Relaxed structures: Pnma GeSe(100) on Fm-3m TmN(100)

4 cells of GeSe(100) on 6 of TmN(100), with [010] along [01-3]; the film is strained by +3.7% and −4.6% in the plane and +0.2% along its normal. The learned potential PET-MAD placed the film on the substrate, for up to three pairs of terminations. DFT then relaxed up to 6 Å on each side of the interface, with the rest of the substrate held and the rest of the film rigid, and the same atoms of each slab alone.

The interface (40 Ge, 60 N, 40 Se and 60 Tm atoms), relaxed in r2SCAN+rVV10:
200
Lattice="3.3775 6.755 0 -6.755 6.755 0 0 0 64" pbc="T T F"
N -0.003 3.375 7.305
Tm -1.689 5.064 7.253
Tm 1.689 5.064 7.253
N -3.381 6.753 7.305
N -0.003 6.753 7.305
N 3.374 6.753 7.305
Tm -5.066 8.442 7.253
Tm -1.689 8.442 7.253
Tm 1.689 8.442 7.253
N -3.381 10.13 7.305
N -0.003 10.13 7.305
Tm -1.689 11.819 7.253
Tm -3.376 3.377 9.674
Tm 0.001 3.377 9.674
N -1.692 5.067 9.655
N 1.686 5.067 9.655
Tm -6.754 6.754 9.674
Tm -3.376 6.754 9.674
Tm 0.001 6.754 9.674
N -5.069 8.444 9.655
N -1.692 8.444 9.655
N 1.686 8.444 9.655
Tm -3.376 10.132 9.674
N -1.692 11.822 9.655
N 0 0 12.166
Tm -1.689 1.689 12.166
N -3.377 3.377 12.166
N 0 3.378 12.166
Tm -5.066 5.066 12.166
Tm -1.689 5.066 12.166
Tm 1.689 5.066 12.166
N -3.378 6.755 12.166
N 0 6.755 12.166
Tm -5.066 8.444 12.166
Tm -1.689 8.444 12.166
N -3.378 10.132 12.166
Tm 0 0 14.554
N -1.689 1.689 14.554
Tm -3.377 3.377 14.554
Tm 0 3.378 14.554
N -5.066 5.066 14.554
N -1.689 5.066 14.554
N 1.689 5.066 14.554
Tm -3.378 6.755 14.554
Tm 0 6.755 14.554
N -5.066 8.444 14.554
N -1.689 8.444 14.554
Tm -3.378 10.132 14.554
N 0 0 16.942
Tm -1.689 1.689 16.942
N -3.377 3.377 16.942
N 0 3.378 16.942
Tm -5.066 5.066 16.942
Tm -1.689 5.066 16.942
Tm 1.689 5.066 16.942
N -3.378 6.755 16.942
N 0 6.755 16.942
Tm -5.066 8.444 16.942
Tm -1.689 8.444 16.942
N -3.378 10.132 16.942
Tm 0 0 19.33
N -1.689 1.689 19.33
Tm -3.377 3.377 19.33
Tm 0 3.378 19.33
N -5.066 5.066 19.33
N -1.689 5.066 19.33
N 1.689 5.066 19.33
Tm -3.378 6.755 19.33
Tm 0 6.755 19.33
N -5.066 8.444 19.33
N -1.689 8.444 19.33
Tm -3.378 10.132 19.33
N 0 0 21.719
Tm -1.689 1.689 21.719
N -3.377 3.377 21.719
N 0 3.378 21.719
Tm -5.066 5.066 21.719
Tm -1.689 5.066 21.719
Tm 1.689 5.066 21.719
N -3.378 6.755 21.719
N 0 6.755 21.719
Tm -5.066 8.444 21.719
Tm -1.689 8.444 21.719
N -3.378 10.132 21.719
Tm 0 0 24.107
N -1.689 1.689 24.107
Tm -3.377 3.377 24.107
Tm 0 3.378 24.107
N -5.066 5.066 24.107
N -1.689 5.066 24.107
N 1.689 5.066 24.107
Tm -3.378 6.755 24.107
Tm 0 6.755 24.107
N -5.066 8.444 24.107
N -1.689 8.444 24.107
Tm -3.378 10.132 24.107
N -3.352 3.368 26.53
N -0.02 3.357 26.517
Tm -1.697 5.055 26.493
Tm 1.699 5.083 26.497
N -3.374 6.753 26.483
N 0.021 6.777 26.533
N 3.357 6.761 26.516
Tm -5.066 8.446 26.481
Tm 1.691 8.44 26.483
Tm -1.683 8.452 26.497
N -3.373 10.142 26.483
Tm -1.694 11.82 26.478
N -5.056 5.07 28.741
N -1.681 5.076 28.748
N -5.047 8.426 28.712
Tm 0.078 3.416 28.848
N 1.68 5.056 28.751
Tm -3.383 6.786 28.818
N -1.681 8.467 28.752
Tm -3.446 3.466 28.893
Tm -6.678 6.691 28.889
Tm -0.093 6.698 28.883
Tm -3.392 10.114 28.855
N -1.632 1.678 29.12
Ge -1.68 1.738 31.034
Se 0.895 2.764 31.737
Ge 0.424 5.214 31.654
Se 2.799 6.116 31.788
Ge -2.372 10.067 31.779
Se -3.415 4.337 31.937
Ge -4.057 6.788 31.854
Se -1.651 7.692 32.123
Se -0.23 5.243 34.128
Se -4.647 6.95 34.235
Se -3.019 10.32 34.177
Se 1.365 8.595 34.327
Ge -5.44 9.383 34.336
Ge -3.671 12.808 34.35
Ge -2.615 4.188 34.489
Ge -0.95 7.646 34.628
Ge -0.414 1.328 37.186
Ge 1.274 4.706 37.186
Ge -2.947 6.394 37.186
Ge -1.259 9.772 37.186
Se -1.109 3.726 37.462
Se -5.33 5.414 37.462
Se 0.58 7.103 37.462
Se -3.642 8.792 37.462
Se 0.159 1.194 39.688
Se 1.848 4.572 39.688
Se -2.374 6.261 39.688
Se -0.686 9.638 39.688
Ge -1.683 3.862 39.966
Ge 0.006 7.24 39.966
Ge -4.216 8.928 39.966
Ge -2.527 12.306 39.966
Ge -1.528 1.808 42.65
Ge 0.16 5.186 42.65
Ge -4.061 6.875 42.65
Ge -2.373 10.252 42.65
Se 0.855 2.792 42.93
Se -3.367 4.481 42.93
Se 2.544 6.17 42.93
Se -1.678 7.858 42.93
Se -0.409 5.327 45.149
Se -4.631 7.016 45.149
Se 1.28 8.705 45.149
Se -2.942 10.394 45.149
Ge -2.794 4.345 45.43
Ge -1.105 7.723 45.43
Ge -5.327 9.411 45.43
Ge -3.638 12.789 45.43
Ge -0.414 1.328 48.114
Ge 1.274 4.706 48.114
Ge -2.947 6.394 48.114
Ge -1.259 9.772 48.114
Se -1.109 3.726 48.39
Se -5.33 5.414 48.39
Se 0.58 7.103 48.39
Se -3.642 8.792 48.39
Se 0.159 1.194 50.615
Se 1.848 4.572 50.615
Se -2.374 6.261 50.615
Se -0.686 9.638 50.615
Ge -1.683 3.862 50.894
Ge 0.006 7.24 50.894
Ge -4.216 8.928 50.894
Ge -2.527 12.306 50.894
Ge -1.564 1.733 53.699
Ge 0.125 5.11 53.699
Ge -4.097 6.799 53.699
Ge -2.409 10.176 53.699
Se 0.832 2.705 53.937
Se -3.39 4.394 53.937
Se 2.52 6.083 53.937
Se -1.701 7.771 53.937
Se -0.454 5.24 56.176
Se -4.676 6.929 56.176
Se 1.234 8.617 56.176
Se -2.988 10.306 56.176
Ge -2.841 4.282 56.409
Ge -1.152 7.659 56.409
Ge -5.374 9.348 56.409
Ge -3.686 12.725 56.409

The strained slab of Pnma GeSe(100) alone (40 Ge and 40 Se atoms), relaxed in r2SCAN+rVV10:
80
Lattice="3.3775 6.755 0 -6.755 6.755 0 0 0 38.4" pbc="T T F"
Ge -1.359 1.714 6.865
Ge 0.328 5.092 6.865
Ge -3.893 6.78 6.865
Ge -2.204 10.158 6.866
Se 1.027 2.666 7.079
Se -3.195 4.355 7.079
Se 2.715 6.043 7.079
Se -1.506 7.732 7.08
Se -0.224 5.199 9.335
Se -4.447 6.888 9.335
Se 1.464 8.577 9.335
Se -2.758 10.265 9.336
Ge -2.62 4.238 9.567
Ge -0.932 7.615 9.567
Ge -5.153 9.304 9.567
Ge -3.465 12.681 9.567
Ge -0.194 1.302 12.345
Ge 1.495 4.68 12.345
Ge -2.727 6.368 12.345
Ge -1.038 9.746 12.345
Se -0.888 3.7 12.621
Se -5.11 5.388 12.621
Se 0.8 7.077 12.621
Se -3.421 8.766 12.621
Se 0.379 1.168 14.847
Se 2.068 4.546 14.847
Se -2.154 6.234 14.847
Se -0.465 9.612 14.847
Ge -1.462 3.836 15.125
Ge 0.227 7.214 15.125
Ge -3.995 8.902 15.125
Ge -2.307 12.28 15.125
Ge -1.308 1.782 17.808
Ge 0.381 5.16 17.808
Ge -3.841 6.849 17.808
Ge -2.152 10.226 17.808
Se 1.075 2.766 18.089
Se -3.146 4.455 18.089
Se 2.764 6.143 18.089
Se -1.458 7.832 18.089
Se -1.877 1.924 20.308
Se -0.189 5.301 20.308
Se -4.411 6.99 20.308
Se -2.722 10.368 20.308
Ge -2.573 4.319 20.588
Ge -0.885 7.696 20.588
Ge -5.106 9.385 20.588
Ge -3.418 12.763 20.588
Ge -0.194 1.302 23.272
Ge 1.495 4.68 23.272
Ge -2.727 6.368 23.272
Ge -1.038 9.746 23.272
Se -0.888 3.7 23.548
Se -5.11 5.388 23.548
Se 0.8 7.077 23.548
Se -3.421 8.766 23.548
Se 0.379 1.168 25.774
Se 2.068 4.546 25.774
Se -2.154 6.234 25.774
Se -0.465 9.612 25.774
Ge -1.462 3.836 26.052
Ge 0.227 7.214 26.052
Ge -3.995 8.902 26.052
Ge -2.307 12.28 26.052
Ge -1.344 1.707 28.858
Ge 0.345 5.084 28.858
Ge -3.877 6.773 28.858
Ge -2.188 10.15 28.858
Se 1.052 2.679 29.096
Se -3.17 4.368 29.096
Se 2.741 6.057 29.096
Se -1.481 7.745 29.096
Se -0.234 5.214 31.335
Se -4.456 6.903 31.335
Se 1.455 8.591 31.335
Se -2.767 10.28 31.335
Ge -2.621 4.255 31.568
Ge -0.932 7.633 31.568
Ge -5.154 9.322 31.568
Ge -3.465 12.699 31.568
